Relaxed surfaces of Rb2NbBiO6 (Fm-3m)

Miller indices refer to the conventional cell with roughly a = 8.2 Å. A slab's termination, or an adsorbate's site, needn't be the most stable one. Unless it was free, the lattice is the bulk crystal's, which may come from another functional.

A (311) slab (10 Bi, 10 Nb, 60 O and 20 Rb atoms), relaxed in r2SCAN:
100
Lattice="5.8277 0 0 0 19.3284 0 0 0 28.3248" pbc="T T F"
Bi 0 2.074 7.947
O 0.746 13.128 7.987
O 5.082 13.128 7.987
Rb 2.914 8.058 8.285
Rb 0 17.613 8.295
O 1.57 3.271 8.472
O 4.257 3.271 8.472
O 0 7.944 8.581
O 2.914 17.67 8.595
Nb 2.914 4.401 9.43
Rb 0 10.603 9.37
Nb 0 14.197 9.455
O 0 0.913 9.685
Rb 2.914 0.883 9.71
O 1.563 5.692 9.726
O 4.265 5.692 9.726
O 1.433 15.37 9.701
O 4.395 15.37 9.701
O 2.914 10.462 9.882
Bi 0 7.086 10.358
Bi 2.914 16.801 10.373
Rb 2.914 13.094 10.917
O 2.914 3.536 11.048
O 0 13.156 10.971
O 1.365 18.106 11.048
O 4.463 18.106 11.048
Rb 0 3.564 11.08
O 1.513 8.397 11.106
O 4.315 8.397 11.106
Nb 2.914 9.679 11.493
Nb 0 0.041 11.637
O 1.416 1.337 12.169
O 4.412 1.337 12.169
O 0 6.123 12.291
Rb 2.914 6.22 12.325
O 1.49 11.01 12.269
O 4.337 11.01 12.269
O 2.914 15.796 12.289
Rb 0 15.878 12.346
Bi 2.914 2.594 13.003
Bi 0 12.221 12.974
O 0 18.544 13.431
O 1.405 4.011 13.543
O 4.423 4.011 13.543
Rb 0 8.786 13.497
O 2.914 8.855 13.542
O 1.495 13.671 13.546
O 4.333 13.671 13.546
Rb 2.914 18.471 13.544
Nb 0 5.271 14.162
Nb 2.914 14.936 14.162
O 2.914 1.687 14.782
Rb 0 1.757 14.828
O 1.405 6.532 14.782
O 4.423 6.532 14.782
Rb 2.914 11.4 14.781
O 1.495 16.2 14.778
O 4.333 16.2 14.778
O 0 11.327 14.894
Bi 2.914 7.949 15.322
Bi 0 17.65 15.351
Rb 2.914 4.323 16
O 0 4.42 16.034
Rb 0 13.993 15.979
O 2.914 14.075 16.036
O 1.49 18.861 16.055
O 4.337 18.861 16.055
O 1.416 9.205 16.156
O 4.412 9.205 16.156
Nb 0 10.502 16.687
Nb 2.914 0.864 16.832
O 1.513 2.146 17.219
O 4.315 2.146 17.219
Rb 0 6.978 17.244
O 2.914 7.007 17.276
O 1.365 11.765 17.277
O 4.463 11.765 17.277
O 0 16.715 17.354
Rb 2.914 16.778 17.407
Bi 0 3.457 17.967
Bi 2.914 13.071 17.952
O 2.914 0.081 18.443
O 1.563 4.851 18.599
O 4.265 4.851 18.599
O 0 9.629 18.639
Rb 2.914 9.659 18.615
O 1.433 14.502 18.623
O 4.395 14.502 18.623
Nb 2.914 6.142 18.895
Nb 0 15.674 18.869
Rb 0 19.268 18.954
O 0 2.599 19.744
O 2.914 12.201 19.73
O 1.57 7.271 19.853
O 4.257 7.271 19.853
Rb 2.914 2.484 20.04
Rb 0 12.258 20.029
O 0.746 16.744 20.338
O 5.082 16.744 20.338
Bi 0 8.469 20.378

A (311) slab (5 Bi, 5 Nb, 30 O and 10 Rb atoms), relaxed in r2SCAN with the first 20 atoms held:
50
Lattice="5.8277 0 0 -2.9139 9.6642 0 0 0 27.7604" pbc="T T F"
Nb 0 0 11.677
O 1.412 1.278 12.28
O 4.415 1.278 12.28
Rb 2.914 6.15 12.299
O 0 6.123 12.356
Bi 2.914 2.636 12.92
Rb 0 8.786 13.541
O 2.914 8.812 13.484
O 1.412 3.994 13.56
O 4.415 3.994 13.56
Nb 0 5.271 14.162
O 2.914 1.73 14.841
Rb 0 1.757 14.784
O -1.412 6.549 14.765
O 1.412 6.549 14.765
Bi 2.914 7.907 15.405
O 0 4.42 15.969
Rb 2.914 4.393 16.026
O -1.412 9.265 16.045
O 1.412 9.265 16.045
Bi 0 2.03 7.945
O 1.568 3.265 8.406
O 4.26 3.265 8.406
Rb 2.914 7.914 8.414
O 0 7.912 8.596
Nb 2.914 4.369 9.367
Rb 2.914 0.813 9.73
O 0 0.946 9.714
O -1.561 5.654 9.729
O 1.561 5.654 9.729
Bi 0 7.058 10.386
O 2.914 3.465 10.961
O -1.544 8.428 11.033
O 1.544 8.428 11.033
Rb 0 3.528 11.098
Nb 2.914 0.866 16.8
O 1.528 2.197 17.217
O 4.299 2.197 17.217
Rb 0 7.128 17.441
O 2.914 7.067 17.405
Bi 0 3.381 17.978
O 2.914 0.107 18.435
O 1.468 4.853 18.623
O 4.36 4.853 18.623
Nb 2.914 5.983 18.915
Rb 2.914 9.569 18.989
O 0 2.539 19.763
Rb 2.914 2.389 20.143
O 2.168 7.055 20.381
O 3.66 7.055 20.381

A (211) slab (7 Bi, 7 Nb, 42 O and 14 Rb atoms), relaxed in r2SCAN:
70
Lattice="5.8277 0 0 0 14.275 0 0 0 27.6249" pbc="T T F"
O 0.748 4.009 7.411
O 5.08 4.009 7.411
Rb 0 1.343 8.277
Rb 0 8.337 8.503
O 2.914 8.399 8.793
Bi 0 12.018 8.846
O 2.914 1.166 8.889
Nb 0 4.815 9.044
O 1.435 5.912 9.494
O 4.393 5.912 9.494
O 1.498 13.158 9.617
O 4.33 13.158 9.617
Nb 2.914 0.125 10.318
O 0 3.49 10.332
Rb 2.914 3.549 10.348
O 0 10.615 10.345
Bi 2.914 7.25 10.408
Rb 2.914 10.728 10.424
O 1.484 1.186 11.276
O 4.343 1.186 11.276
O 1.369 8.339 11.313
O 4.459 8.339 11.313
O 2.914 5.903 12.14
Nb 0 9.534 12.113
Bi 0 2.312 12.182
Rb 0 5.987 12.182
Rb 0 13.095 12.155
O 2.914 13.086 12.173
O 1.388 10.66 12.863
O 4.439 10.66 12.863
O 1.496 3.619 12.964
O 4.332 3.619 12.964
O 0 8.369 13.744
Rb 2.914 1.16 13.824
Nb 2.914 4.758 13.812
Rb 2.914 8.356 13.801
Bi 2.914 11.896 13.812
O 0 1.147 13.88
O 1.496 5.897 14.66
O 4.332 5.897 14.66
O 1.388 13.132 14.762
O 4.439 13.132 14.762
Rb 0 3.529 15.443
Bi 0 7.205 15.442
O 2.914 3.613 15.485
Rb 0 10.696 15.47
O 2.914 10.705 15.452
Nb 0 14.257 15.512
O 1.369 1.177 16.312
O 4.459 1.177 16.312
O 1.484 8.33 16.349
O 4.343 8.33 16.349
Bi 2.914 2.267 17.217
Rb 2.914 13.064 17.201
O 0 6.027 17.293
Rb 2.914 5.968 17.277
Nb 2.914 9.392 17.307
O 0 13.176 17.28
O 1.498 10.634 18.008
O 4.33 10.634 18.008
O 1.435 3.605 18.131
O 4.393 3.605 18.131
Nb 0 4.701 18.581
O 2.914 8.35 18.736
O 2.914 1.118 18.832
Bi 0 11.774 18.779
Rb 0 1.18 19.122
Rb 0 8.173 19.348
O 0.748 5.507 20.214
O 5.08 5.507 20.214

A (100) slab (3 Bi, 3 Nb, 18 O and 6 Rb atoms), relaxed in r2SCAN with the first 10 atoms held:
30
Lattice="5.8277 0 0 0 5.8277 0 0 0 26.265" pbc="T T F"
Bi 0 0 12.071
O 1.501 1.501 12.071
O 4.326 1.501 12.071
Nb 2.914 2.914 12.071
O 1.501 4.326 12.071
O 4.326 4.326 12.071
Rb 2.914 0 14.131
Rb 0 2.914 14.131
O 2.914 2.914 14.068
O 0 0 14.194
O 1.363 1.363 7.806
O 4.465 1.363 7.806
O 1.363 4.465 7.806
O 4.465 4.465 7.806
Bi 2.914 2.914 7.907
Nb 0 0 8.051
O 0 0 9.926
Rb 2.914 0 9.966
Rb 0 2.914 9.966
O 2.914 2.914 10.012
O 1.413 1.413 16.209
O 4.415 1.413 16.209
Bi 2.914 2.914 16.243
O 1.413 4.415 16.209
O 4.415 4.415 16.209
Nb 0 0 16.348
O 0 0 18.171
O 2.914 2.914 18.268
Rb 2.914 0 18.473
Rb 0 2.914 18.473

A (210) slab (6 Bi, 6 Nb, 36 O and 12 Rb atoms), relaxed in r2SCAN:
60
Lattice="8.2417 0 0 -4.1208 9.2145 0 0 0 26.9573" pbc="T T F"
O 0.896 4.682 7.613
Rb 2.014 8.692 7.718
O 1.626 5.897 8.059
O -1.896 5.454 8.543
O 4.184 0.945 8.923
Bi 4.167 5.581 8.869
O -0.066 0.877 8.955
Nb -0.12 5.621 9.055
Rb 2.056 2.615 9.394
Rb 6.172 2.701 9.682
O 0.007 7.323 9.743
O 4.069 7.41 9.711
O 0.089 4.563 10.533
Nb 0.007 0.082 10.556
Bi 4.104 0.062 10.699
O 4.115 4.589 10.688
O 2.131 9.182 10.746
O -2.145 9.208 10.75
O 0.005 1.858 11.538
O 4.122 1.949 11.726
Rb -2.118 6.506 11.683
Rb 2.098 6.494 11.666
O 2.147 3.733 12.501
O 6.114 3.741 12.464
O 4.117 8.296 12.534
Bi 0.007 3.641 12.608
Nb 4.111 3.659 12.569
O -0.018 8.251 12.578
O -0.003 5.585 13.433
Rb 2.019 0.923 13.484
Rb 6.223 0.92 13.474
O 4.123 5.473 13.524
Bi 4.113 7.417 14.35
O 0.004 2.761 14.423
O 4.139 2.807 14.379
Nb 0.009 7.398 14.389
O -1.993 7.317 14.493
O 1.974 7.324 14.456
O -0.001 9.108 15.232
Rb -2.003 4.552 15.274
Rb 2.023 4.563 15.292
O 4.116 9.199 15.419
O 6.266 1.849 16.207
O 1.99 1.875 16.211
Bi 4.137 1.781 16.258
O 0.005 6.468 16.269
Nb -0.007 1.761 16.401
O 4.032 6.495 16.424
O 0.052 3.647 17.246
O 4.113 3.734 17.214
Rb -2.051 8.356 17.275
Rb 2.065 8.443 17.564
Nb 4.241 5.436 17.902
O 4.058 0.898 18.034
O 0.066 0.966 18.002
Bi -0.046 5.476 18.089
O -2.224 5.604 18.415
O 2.495 5.16 18.898
Rb 2.106 2.366 19.239
O 3.225 6.376 19.344

A (100) slab (9 Bi, 9 Nb, 54 O and 18 Rb atoms), relaxed in r2SCAN with the first 30 atoms held:
90
Lattice="8.2417 0 0 4.1208 12.3625 0 0 0 26.265" pbc="T T F"
Bi 0 0 12.071
O 2.123 0 12.071
Nb 4.121 0 12.071
O 6.118 0 12.071
O 4.121 1.998 12.071
O 8.242 2.123 12.071
O 1.998 4.121 12.071
Bi 4.121 4.121 12.071
O 6.244 4.121 12.071
Nb 8.242 4.121 12.071
O 8.242 6.118 12.071
O 4.121 6.244 12.071
Nb 4.121 8.242 12.071
O 6.118 8.242 12.071
Bi 8.242 8.242 12.071
O 10.365 8.242 12.071
O 4.121 10.239 12.071
O 8.242 10.365 12.071
O 4.121 0 14.068
Rb 2.06 2.06 14.131
Rb 6.181 2.06 14.131
O 8.242 4.121 14.068
Rb 2.06 6.181 14.131
Rb 6.181 6.181 14.131
O 4.121 8.242 14.068
Rb 6.181 10.302 14.131
Rb 10.302 10.302 14.131
O 0 0 14.194
O 4.121 4.121 14.194
O 8.242 8.242 14.194
O 8.4 1.752 7.207
O 8.4 6.49 7.207
O 1.395 0.934 7.362
O 9.637 7.308 7.362
O 8.568 9.99 7.615
O 4.447 10.615 7.615
O 2.382 4.121 7.66
O 6.108 4.121 7.685
Bi 8.284 4.121 7.77
O 6.206 8.259 7.829
O 10.327 12.345 7.829
Bi 4.095 0.127 7.862
Bi 4.095 8.115 7.862
O 4.279 2.184 7.952
O 4.279 6.057 7.952
Nb 8.063 8.331 8.035
Nb 12.183 12.273 8.035
Nb 4.195 4.121 8.09
O 0.039 0.03 9.893
O 8.281 8.212 9.893
Rb 2.069 2.106 9.984
Rb 6.193 2.088 10.015
O 4.148 4.121 9.983
O 8.264 4.121 9.958
Rb 2.069 6.136 9.984
Rb 6.193 6.153 10.015
O 4.093 8.268 9.997
Rb 6.153 10.309 10.025
Rb 10.273 10.295 10.025
O 8.213 12.337 9.997
O 1.998 -0.001 16.21
O 6.243 -0.001 16.21
O 8.242 1.997 16.211
O 4.121 2.123 16.211
O 2.123 4.121 16.212
O 6.119 4.121 16.211
O 4.121 6.118 16.211
O 8.242 6.244 16.211
O 6.243 8.242 16.21
O 10.24 8.242 16.21
O 8.242 10.239 16.21
O 4.121 10.365 16.21
Bi 4.121 0 16.254
Bi 8.242 4.121 16.254
Bi 4.121 8.242 16.254
Nb 0 0 16.356
Nb 4.121 4.121 16.356
Nb 8.242 8.241 16.356
O 0 0 18.176
O 4.121 4.121 18.176
O 8.242 8.242 18.176
O 4.121 0 18.279
O 8.242 4.121 18.279
O 4.121 8.241 18.279
Rb 2.06 2.06 18.483
Rb 6.182 2.06 18.483
Rb 2.06 6.182 18.483
Rb 6.182 6.181 18.483
Rb 6.181 10.302 18.482
Rb 10.302 10.302 18.482

A (100) slab (9 Bi, 9 Nb, 54 O and 18 Rb atoms), relaxed in r2SCAN with the first 30 atoms held:
90
Lattice="8.2417 0 0 4.1208 12.3625 0 0 0 26.265" pbc="T T F"
Bi 0 0 12.071
O 2.123 0 12.071
Nb 4.121 0 12.071
O 6.118 0 12.071
O 4.121 1.998 12.071
O 8.242 2.123 12.071
O 1.998 4.121 12.071
Bi 4.121 4.121 12.071
O 6.244 4.121 12.071
Nb 8.242 4.121 12.071
O 8.242 6.118 12.071
O 4.121 6.244 12.071
Nb 4.121 8.242 12.071
O 6.118 8.242 12.071
Bi 8.242 8.242 12.071
O 10.365 8.242 12.071
O 4.121 10.239 12.071
O 8.242 10.365 12.071
O 4.121 0 14.068
Rb 2.06 2.06 14.131
Rb 6.181 2.06 14.131
O 8.242 4.121 14.068
Rb 2.06 6.181 14.131
Rb 6.181 6.181 14.131
O 4.121 8.242 14.068
Rb 6.181 10.302 14.131
Rb 10.302 10.302 14.131
O 0 0 14.194
O 4.121 4.121 14.194
O 8.242 8.242 14.194
O 8.408 1.761 7.214
O 8.408 6.481 7.214
O 1.394 0.929 7.354
O 9.636 7.313 7.354
O 8.561 9.989 7.613
O 4.44 10.615 7.613
O 2.33 4.121 7.747
O 6.094 4.121 7.748
Bi 8.314 4.121 7.78
O 6.204 8.246 7.817
O 10.324 12.358 7.817
Bi 4.09 0.124 7.854
O 4.25 2.193 7.909
O 4.25 6.049 7.909
Bi 4.09 8.118 7.854
Nb 8.059 8.329 8.032
Nb 12.18 12.275 8.032
Nb 4.193 4.121 8.095
O 0.035 0.03 9.887
O 8.27 4.121 9.946
O 8.277 8.212 9.887
Rb 2.07 2.099 9.991
Rb 6.19 2.089 10.011
O 4.155 4.121 9.979
Rb 2.07 6.142 9.991
Rb 6.19 6.153 10.011
O 4.092 8.262 9.985
Rb 6.15 10.308 10.025
Rb 10.271 10.296 10.025
O 8.213 12.342 9.985
O 1.998 -0.001 16.209
O 6.243 -0.001 16.21
O 8.242 1.998 16.21
O 4.121 2.123 16.21
O 2.123 4.121 16.211
O 6.12 4.121 16.21
O 4.121 6.119 16.21
O 8.242 6.243 16.21
O 6.243 8.242 16.21
O 10.24 8.242 16.209
O 8.242 10.24 16.21
O 4.121 10.364 16.21
Bi 4.121 0 16.26
Bi 8.242 4.121 16.261
Bi 4.121 8.242 16.26
Nb 0 0 16.357
Nb 4.121 4.121 16.357
Nb 8.242 8.241 16.357
O 0 0.001 18.176
O 4.121 4.121 18.176
O 8.242 8.241 18.176
O 4.12 0.001 18.285
O 8.242 4.121 18.285
O 4.12 8.241 18.285
Rb 2.061 2.06 18.481
Rb 6.181 2.06 18.481
Rb 2.061 6.181 18.481
Rb 6.181 6.181 18.481
Rb 6.181 10.302 18.479
Rb 10.302 10.302 18.479
